Relaxed surfaces of Hf2CAs (P63/mmc)

Miller indices refer to the conventional cell with roughly a = 3.4 Å, c = 12.4 Å. A slab's termination, or an adsorbate's site, needn't be the most stable one. Unless it was free, the lattice is the bulk crystal's, which may come from another functional.

A (10-13) slab (20 As, 20 C and 40 Hf atoms), relaxed in r2SCAN:
80
Lattice="6.8976 0 0 1.7244 15.2178 0 0 0 27.0706" pbc="T T F"
C 6.898 4.73 7.849
As 1.741 8.166 8.288
As 5.156 8.163 8.289
As 6.895 0.131 8.497
Hf 6.898 2.784 8.544
As 3.448 0.199 8.581
Hf 3.449 2.816 8.566
Hf 5.256 5.449 8.936
Hf 1.643 5.452 8.93
Hf 6.897 10.137 8.921
Hf 3.449 10.153 8.916
C 1.724 11.751 8.898
C 5.173 11.752 8.891
Hf 3.446 13.248 8.851
Hf 6.901 13.243 8.852
C 1.745 3.163 9.902
C 5.154 3.167 9.9
Hf 1.729 0.972 10.77
Hf 5.168 0.972 10.77
As 3.449 6.269 10.845
As 6.899 6.256 10.866
C 6.898 9.922 11.149
Hf 1.732 8.33 11.183
Hf 5.166 8.33 11.182
C 3.449 9.929 11.155
Hf 1.724 11.474 11.176
Hf 5.173 11.475 11.174
As 3.45 13.589 11.386
As 6.896 13.589 11.39
Hf 6.896 3.542 11.489
Hf 3.45 3.583 11.462
C 3.447 1.405 12.281
C 6.899 1.4 12.282
As 1.723 4.528 13.277
As 5.175 4.528 13.28
Hf 1.723 14.517 13.257
Hf 5.175 14.515 13.264
C 1.724 8.184 13.535
C 5.173 8.184 13.535
Hf 3.449 9.738 13.486
Hf 6.897 9.739 13.495
Hf 3.449 6.628 13.575
Hf 6.898 6.629 13.585
Hf 1.726 1.85 13.813
Hf 5.171 1.852 13.807
As 1.726 11.839 13.794
As 5.172 11.839 13.791
C 3.447 14.967 14.789
C 6.899 14.962 14.789
Hf 3.451 12.825 15.581
Hf 6.896 12.784 15.609
As 3.451 2.778 15.681
As 6.896 2.778 15.684
Hf 1.725 4.893 15.895
Hf 5.173 4.892 15.897
C 3.448 6.445 15.922
C 6.898 6.438 15.916
Hf 1.717 8.037 15.888
Hf 5.18 8.037 15.889
As 3.447 10.111 16.205
As 6.898 10.098 16.225
Hf 3.454 0.178 16.3
Hf 6.893 0.177 16.301
C 1.704 13.204 17.168
C 5.192 13.2 17.17
Hf 3.449 6.23 18.15
Hf 1.806 10.915 18.14
Hf 5.091 10.919 18.134
Hf 3.445 3.124 18.218
Hf 6.9 3.119 18.219
C 1.725 4.616 18.173
C 5.173 4.615 18.18
Hf 6.897 6.214 18.154
As 5.174 0.95 18.49
Hf 3.449 13.583 18.527
Hf 6.897 13.551 18.505
As 1.727 1.018 18.574
As 1.708 8.201 18.783
As 5.19 8.204 18.781
C 3.448 11.637 19.221

A (0001) slab (4 As, 4 C and 8 Hf atoms), relaxed in r2SCAN:
16
Lattice="3.4488 0 0 0 5.9735 0 0 0 27.3003" pbc="T T F"
As 1.724 5.067 7.438
Hf 1.724 0.909 9.37
Hf 0 4.011 9.353
C 1.724 3.007 10.566
C 0 5.946 10.584
Hf 0 1.992 11.776
Hf 1.724 4.957 11.832
As 1.724 0.991 13.635
As 0 3.978 13.665
Hf 0 1.97 15.468
Hf 1.724 4.978 15.525
C 0 0.021 16.735
C 1.724 2.959 16.716
Hf 1.724 1.024 17.947
Hf 0 3.896 17.93
As 0 2.081 19.863

A (10-13) slab (10 As, 10 C and 20 Hf atoms), relaxed in r2SCAN with the first 14 atoms held:
40
Lattice="3.4488 0 0 1.7244 15.2178 0 0 0 26.1872" pbc="T T F"
C 3.449 1.454 11.445
Hf 1.724 14.503 12.328
As 1.724 4.526 12.451
Hf 3.449 9.766 12.573
Hf 3.449 6.601 12.731
C 1.724 8.184 12.652
As 1.724 11.841 12.853
Hf 1.724 1.864 12.975
C 3.449 14.913 13.859
Hf 3.449 12.744 14.742
As 3.449 2.767 14.865
Hf 1.724 8.008 14.987
Hf 1.724 4.842 15.145
C 3.449 6.425 15.066
As 1.724 8.088 7.422
As 3.449 0.201 7.673
Hf 3.449 2.822 7.652
Hf 3.449 13.234 7.927
Hf 3.449 10.121 8.007
C 1.724 11.739 7.955
Hf 1.724 5.343 8.214
C 1.724 3.18 9.062
Hf 1.724 1.028 9.894
As 3.449 6.27 10.011
C 3.449 9.927 10.243
Hf 1.724 8.331 10.291
Hf 1.724 11.48 10.253
As 3.449 13.605 10.45
Hf 3.449 3.601 10.588
As 3.449 10.062 15.3
Hf 3.449 0.14 15.405
C 1.724 13.198 16.248
Hf 3.449 6.217 17.325
Hf 3.449 3.1 17.42
C 1.724 4.599 17.375
Hf 1.724 10.899 17.403
As 1.724 0.988 17.664
Hf 3.449 13.549 17.652
As 1.724 8.172 17.922
C 3.449 11.642 18.353

A (0001) slab (4 As, 4 C and 8 Hf atoms), relaxed in r2SCAN with the first 6 atoms held:
16
Lattice="3.4488 0 0 0 5.9735 0 0 0 25.4582" pbc="T T F"
As 0 1.991 11.808
As 1.724 4.978 11.808
Hf 1.724 0.996 13.65
Hf 0 3.982 13.65
C 0 0 14.883
C 1.724 2.987 14.883
Hf 0 1.989 7.554
Hf 1.724 4.979 7.556
C 1.724 2.985 8.695
C 0 5.973 8.7
Hf 1.724 0.994 9.956
Hf 0 3.98 9.956
Hf 0 1.98 16.069
Hf 1.724 4.911 16.11
As 0 3.978 18.184
As 1.724 2.056 18.271

A (11-28) slab (18 As, 18 C and 36 Hf atoms), relaxed in r2SCAN:
72
Lattice="5.9735 0 0 0 18.4825 0 0 0 24.6354" pbc="T T F"
As 1.844 2.211 7.462
As 4.129 11.452 7.462
Hf 5.207 8.795 7.741
Hf 0.766 18.036 7.741
C 0.073 6.791 7.963
C 5.9 16.032 7.963
Hf 1.002 4.609 8.104
Hf 4.972 13.851 8.104
As 4.782 0.83 8.664
As 1.192 10.072 8.664
Hf 1.931 7.417 8.871
Hf 4.042 16.658 8.871
C 2.818 5.365 9.002
C 3.155 14.606 9.002
Hf 3.783 3.241 9.174
Hf 2.19 12.482 9.174
Hf 4.853 6.161 9.751
Hf 1.12 15.402 9.751
C 5.864 4.093 9.978
As 3.982 8.75 9.966
C 0.11 13.334 9.978
As 1.992 17.991 9.966
Hf 0.894 1.996 10.189
Hf 5.079 11.237 10.189
Hf 1.902 4.869 11.041
Hf 4.072 14.11 11.041
C 2.92 2.787 11.167
As 0.891 7.43 11.19
C 3.053 12.028 11.167
As 5.082 16.672 11.19
Hf 3.999 0.7 11.391
Hf 1.974 9.942 11.391
Hf 4.914 3.603 12.077
Hf 1.059 12.844 12.077
C 0 1.519 12.318
As 3.932 6.139 12.318
C 0 10.76 12.318
As 2.042 15.381 12.318
Hf 4.914 8.676 12.558
Hf 1.059 17.917 12.558
Hf 1.974 2.337 13.245
Hf 3.999 11.579 13.245
As 0.891 4.849 13.446
As 5.082 14.09 13.446
C 3.053 0.251 13.469
C 2.92 9.492 13.469
Hf 1.902 7.41 13.595
Hf 4.072 16.651 13.595
Hf 5.079 1.042 14.446
Hf 0.894 10.283 14.446
As 3.982 3.529 14.67
C 5.864 8.186 14.657
As 1.992 12.771 14.67
C 0.11 17.428 14.657
Hf 4.853 6.118 14.884
Hf 1.12 15.359 14.884
Hf 3.783 9.038 15.461
Hf 2.19 18.279 15.461
C 2.818 6.914 15.633
C 3.155 16.156 15.633
Hf 1.931 4.862 15.764
Hf 4.042 14.103 15.764
As 1.192 2.207 15.972
As 4.782 11.449 15.972
Hf 1.002 7.67 16.531
Hf 4.972 16.911 16.531
C 0.073 5.488 16.673
C 5.9 14.729 16.673
Hf 5.207 3.484 16.894
Hf 0.766 12.726 16.894
As 4.129 0.827 17.174
As 1.844 10.068 17.174

A (20-25) slab (18 As, 18 C and 36 Hf atoms), relaxed in r2SCAN with the first 27 atoms held:
72
Lattice="3.4488 0 0 1.7244 28.7786 0 0 0 26.9177" pbc="T T F"
Hf 1.724 15.235 11.33
C 3.449 2.158 11.544
Hf 3.449 17.859 11.758
Hf 3.449 10.535 11.971
As 1.724 12.627 12.076
C 1.724 8.965 12.182
As 1.724 5.303 12.289
Hf 3.449 7.394 12.394
Hf 3.449 0.07 12.606
C 3.449 15.772 12.821
Hf 1.724 2.695 13.035
Hf 3.449 24.15 13.248
As 1.724 26.241 13.352
C 1.724 22.579 13.459
As 1.724 18.917 13.565
Hf 3.449 21.008 13.67
Hf 3.449 13.685 13.883
C 1.724 0.608 14.097
Hf 1.724 16.309 14.311
Hf 1.724 8.986 14.524
As 3.449 11.077 14.629
C 3.449 7.415 14.735
As 3.449 3.753 14.842
Hf 1.724 5.844 14.947
Hf 3.449 27.299 15.159
C 1.724 14.222 15.374
Hf 3.449 1.145 15.588
Hf 3.449 3.185 7.763
As 3.449 0.628 7.935
C 3.449 18.657 8.057
As 1.724 22.181 8.2
Hf 3.449 27.273 8.33
C 1.724 25.793 8.488
Hf 3.449 24.19 8.657
Hf 3.449 16.82 8.922
Hf 1.724 19.488 8.935
C 1.724 3.591 9.015
As 3.449 14.163 9.135
As 3.449 6.91 9.535
Hf 1.724 12.056 9.563
C 3.449 10.567 9.717
Hf 1.724 8.946 9.924
Hf 1.724 1.565 10.086
C 1.724 17.29 10.295
Hf 3.449 4.232 10.533
Hf 1.724 25.685 10.79
As 3.449 27.791 10.823
C 3.449 24.136 10.912
As 3.449 20.477 10.968
Hf 1.724 22.536 11.08
Hf 1.724 22.636 15.821
As 3.449 24.704 15.937
C 3.449 21.055 16.005
As 3.449 17.395 16.087
Hf 1.724 19.513 16.126
Hf 1.724 12.162 16.383
C 1.724 27.861 16.617
Hf 3.449 14.843 16.822
Hf 3.449 7.423 16.996
C 1.724 5.795 17.211
Hf 3.449 4.307 17.347
As 1.724 9.466 17.383
Hf 1.724 25.78 17.66
As 1.724 2.16 17.751
C 3.449 12.819 17.905
Hf 3.449 28.331 18.006
Hf 3.449 21.042 18.253
C 1.724 19.435 18.437
Hf 3.449 17.948 18.575
As 1.724 23.112 18.667
As 1.724 15.797 18.968
Hf 1.724 13.241 19.151

A (10-14) slab (10 As, 10 C and 20 Hf atoms), relaxed in r2SCAN:
40
Lattice="3.4488 0 0 0 17.1472 0 0 0 24.9983" pbc="T T F"
As 0 5.248 7.291
Hf 0 2.298 7.799
Hf 1.724 7.203 8.141
C 0 8.827 8.311
C 0 0.266 8.492
Hf 1.724 10.316 8.49
As 0 12.548 8.558
Hf 0 15.195 8.944
As 1.724 3.135 9.587
Hf 1.724 0.439 9.849
Hf 0 5.119 10.157
C 1.724 6.712 10.341
C 1.724 15.307 10.353
Hf 0 8.255 10.545
Hf 1.724 13.033 10.895
As 1.724 10.347 11.036
As 0 1.067 11.844
Hf 0 15.456 11.992
Hf 1.724 3.097 12.361
C 0 4.662 12.499
C 0 13.235 12.499
Hf 1.724 6.226 12.637
Hf 0 11.014 13.006
As 0 8.256 13.154
As 1.724 16.124 13.963
Hf 1.724 13.438 14.104
Hf 0 1.068 14.453
C 1.724 11.164 14.645
C 1.724 2.611 14.657
Hf 0 4.204 14.841
Hf 1.724 8.885 15.149
As 1.724 6.188 15.411
Hf 0 11.275 16.054
As 0 13.922 16.441
C 0 9.057 16.507
Hf 1.724 16.155 16.509
C 0 0.497 16.687
Hf 1.724 2.121 16.858
Hf 0 7.026 17.199
As 0 4.075 17.707

A (11-26) slab (16 As, 16 C and 32 Hf atoms), relaxed in r2SCAN:
64
Lattice="5.9735 0 0 0 16.0731 0 0 0 25.557" pbc="T T F"
C 5.731 15.857 7.827
As 4.941 3.62 7.908
As 3.94 11.548 7.921
Hf 4.085 6.013 8.214
Hf 4.915 13.987 8.2
Hf 4.109 0.907 8.396
Hf 4.963 9.042 8.526
C 5.887 6.982 8.922
C 3.093 14.95 8.986
As 1.943 2.436 9.247
As 1.06 10.426 9.294
Hf 0.899 4.851 9.422
Hf 2.125 12.88 9.457
Hf 1.081 15.89 9.486
Hf 1.893 7.812 9.653
C 2.949 5.823 10.124
C 0.066 13.814 10.155
Hf 3.945 3.762 10.605
Hf 5.039 11.755 10.655
As 5.02 1.246 10.777
As 3.927 9.263 10.821
Hf 4.93 6.731 11.032
Hf 4.054 14.758 11.067
C 5.956 4.687 11.459
C 3.022 12.742 11.491
Hf 1.026 2.667 11.927
Hf 1.979 10.692 12.004
As 2.021 0.144 12.062
As 0.97 8.175 12.096
Hf 1.968 5.637 12.242
Hf 1.015 13.664 12.302
C 2.999 3.6 12.769
C 0.012 11.63 12.788
Hf 4.002 1.565 13.255
Hf 4.955 9.593 13.315
As 3.957 7.055 13.461
As 5.008 15.086 13.495
Hf 4.965 4.538 13.553
Hf 4.013 12.563 13.63
C 0.035 2.488 14.066
C 2.969 10.543 14.098
Hf 1.067 0.472 14.49
Hf 1.943 8.498 14.525
As 0.94 5.966 14.736
As 2.033 13.983 14.78
Hf 2.052 3.474 14.902
Hf 0.959 11.467 14.952
C 3.053 1.416 15.402
C 5.936 9.406 15.433
Hf 4.88 7.418 15.905
Hf 5.112 2.35 16.1
Hf 3.885 10.379 16.135
Hf 4.068 15.413 16.071
As 4.047 4.804 16.263
As 4.929 12.793 16.31
C 0.106 0.279 16.571
C 2.9 8.247 16.635
Hf 1.976 6.187 17.031
Hf 1.123 14.323 17.161
Hf 1.099 9.217 17.343
Hf 1.928 1.243 17.357
As 0.954 3.682 17.636
As 1.954 11.61 17.649
C 2.745 15.446 17.73

A (11-27) slab (18 As, 18 C and 36 Hf atoms), relaxed in r2SCAN with the first 28 atoms held:
72
Lattice="5.9735 0 0 2.9867 17.2337 0 0 0 25.8286" pbc="T T F"
Hf 6.969 15.698 10.825
As 4.978 0.987 10.885
Hf 3.982 3.51 10.944
C 5.973 13.61 11.192
Hf 4.978 6.477 11.44
As 3.982 9 11.5
Hf 4.978 11.523 11.559
C 5.973 4.39 11.808
Hf 3.982 14.49 12.056
As 4.978 17.013 12.115
Hf 0.996 2.302 12.175
C 2.987 12.403 12.423
Hf 1.991 5.27 12.671
As 6.969 7.792 12.731
Hf 1.991 10.315 12.79
C 2.987 3.182 13.038
Hf 6.969 13.283 13.287
As 7.965 15.805 13.346
Hf 3.982 1.094 13.406
C 5.973 11.195 13.654
Hf 4.978 4.062 13.902
As 3.982 6.584 13.961
Hf 4.978 9.107 14.021
C 5.973 1.974 14.269
Hf 3.982 12.075 14.517
As 4.978 14.597 14.577
Hf 3.982 17.12 14.636
C 2.987 9.987 14.885
As 6.994 12.666 7.534
C 8.714 17.021 7.797
Hf 2.226 10.16 7.98
Hf 7.876 15.126 7.984
As 4.895 3.576 8.166
C 3.091 8.17 8.325
Hf 4.11 0.883 8.444
Hf 4.052 5.983 8.596
C 6.051 16.025 8.832
As 4.161 11.48 8.87
Hf 4.967 8.846 9.15
Hf 5.092 13.919 9.162
C 5.874 6.802 9.422
As 1.954 2.289 9.477
Hf 4.035 16.912 9.467
Hf 0.895 4.661 9.774
C 3.036 14.798 9.927
Hf 1.943 7.652 10.141
As 6.992 10.222 10.218
Hf 8.024 12.723 10.282
C 2.96 5.607 10.528
Hf 1.944 7.924 15.148
Hf 2.048 2.841 15.208
As 0.964 5.372 15.184
C 3.028 0.763 15.571
Hf 6.906 10.845 15.808
As 7.941 13.363 15.863
Hf 7.022 15.947 15.928
C 5.924 8.769 16.13
Hf 5.1 1.692 16.308
Hf 4.88 6.742 16.434
As 4.068 4.117 16.635
C 3.084 16.795 16.66
Hf 3.855 9.649 16.897
Hf 3.99 14.746 16.916
C 2.895 7.513 17.234
As 4.782 12.098 17.24
Hf 1.922 0.371 17.489
Hf 1.974 5.443 17.489
C 5.862 15.429 17.758
As 1.072 2.803 17.929
Hf 7.063 8.436 18.014
Hf 6.715 13.457 18.085
As 1.918 10.833 18.506

A (10-17) slab (28 As, 28 C and 56 Hf atoms), relaxed in r2SCAN:
112
Lattice="6.8976 0 0 1.7244 24.2571 0 0 0 25.7077" pbc="T T F"
As 3.449 9.974 7.003
Hf 6.897 0.797 7.738
C 6.897 3.06 7.889
Hf 6.898 5.299 7.948
As 6.898 8.206 7.976
Hf 3.449 12.353 7.987
Hf 6.898 12.405 7.964
As 3.42 20.086 8.147
As 6.927 20.086 8.145
C 1.666 13.838 8.443
C 5.232 13.837 8.444
Hf 3.45 15.24 9.045
C 1.632 0.6 9.107
C 5.264 0.601 9.106
Hf 6.898 15.282 9.054
Hf 3.365 22.472 9.124
Hf 6.98 22.471 9.124
Hf 1.734 9.854 9.226
Hf 5.164 9.854 9.226
Hf 1.65 2.828 9.302
Hf 5.246 2.828 9.301
As 1.869 5.563 9.585
As 5.029 5.563 9.585
As 1.736 17.283 9.78
As 5.161 17.293 9.769
C 6.898 11.319 9.872
C 3.449 11.369 9.974
Hf 5.171 19.91 10.444
Hf 3.449 0.357 10.504
Hf 1.727 12.75 10.52
Hf 5.171 12.75 10.519
Hf 1.726 19.884 10.48
C 5.172 22.291 10.538
Hf 6.898 7.321 10.687
C 1.724 22.246 10.654
Hf 6.896 0.272 10.758
Hf 3.449 7.293 10.829
As 3.449 3.01 11.212
As 6.897 2.967 11.279
C 1.708 8.753 11.306
C 5.19 8.753 11.306
As 3.449 14.638 11.503
As 6.898 14.629 11.513
Hf 3.449 10.217 11.876
Hf 6.898 10.237 11.862
Hf 3.449 17.324 12.012
Hf 6.897 17.322 11.996
C 3.451 19.655 12.085
C 6.895 19.654 12.082
Hf 3.465 21.992 12.15
Hf 6.881 21.99 12.15
Hf 1.704 4.763 12.317
Hf 5.193 4.763 12.317
As 1.765 0.456 12.679
As 5.131 0.457 12.68
C 3.449 6.237 12.854
C 6.898 6.237 12.854
As 1.766 12.018 13.028
As 5.132 12.019 13.028
Hf 1.704 7.711 13.39
Hf 5.194 7.711 13.39
Hf 1.741 14.742 13.558
Hf 5.157 14.74 13.558
C 1.727 17.078 13.626
C 5.171 17.077 13.623
Hf 1.725 19.41 13.711
Hf 5.173 19.407 13.695
Hf 6.897 2.238 13.846
Hf 3.448 2.258 13.832
As 1.724 22.102 14.194
As 5.173 22.093 14.205
C 1.708 3.721 14.402
C 5.189 3.721 14.402
As 6.898 9.507 14.429
As 3.449 9.465 14.495
Hf 3.449 5.182 14.878
Hf 6.899 12.202 14.95
Hf 6.897 5.154 15.021
C 6.898 14.486 15.054
Hf 3.449 12.117 15.204
C 3.45 14.441 15.17
Hf 6.896 16.848 15.228
Hf 3.451 23.981 15.188
Hf 6.895 23.981 15.188
Hf 3.451 16.821 15.264
C 3.448 1.106 15.734
C 6.897 1.156 15.835
As 3.46 19.439 15.938
As 6.886 19.449 15.928
As 1.868 6.911 16.123
As 5.029 6.912 16.123
Hf 1.651 9.647 16.407
Hf 5.248 9.647 16.406
Hf 1.733 2.62 16.482
Hf 5.164 2.62 16.482
C 1.633 11.874 16.602
C 5.265 11.874 16.601
Hf 1.642 14.26 16.584
Hf 5.257 14.259 16.584
Hf 1.724 21.45 16.654
Hf 5.172 21.491 16.662
C 3.39 22.894 17.264
C 6.956 22.894 17.264
As 1.695 16.646 17.563
As 5.202 16.645 17.561
Hf 3.449 0.122 17.72
Hf 6.897 0.069 17.744
As 6.897 4.269 17.731
Hf 6.898 7.175 17.76
C 6.898 9.414 17.819
Hf 6.898 11.677 17.97
As 3.449 2.501 18.704
